Relaxed crystal structures

Na2FeO4 (Fd-3m), relaxed in r2SCAN+U:
{"group": "Fd-3m", "origin": 2, "cell": {"a": 8.816}, "sites": [["Fe", "8a", 0.125, 0.125, 0.125], ["Na", "16d", 0.5, 0.5, 0.5], ["O", "32e", 0.2328, 0.2328, 0.2328]]}

K2FeO4 (Fd-3m), relaxed in r2SCAN+U:
{"group": "Fd-3m", "origin": 2, "cell": {"a": 9.66}, "sites": [["Fe", "8a", 0.125, 0.125, 0.125], ["K", "16d", 0.5, 0.5, 0.5], ["O", "32e", 0.2234, 0.2234, 0.2234]]}
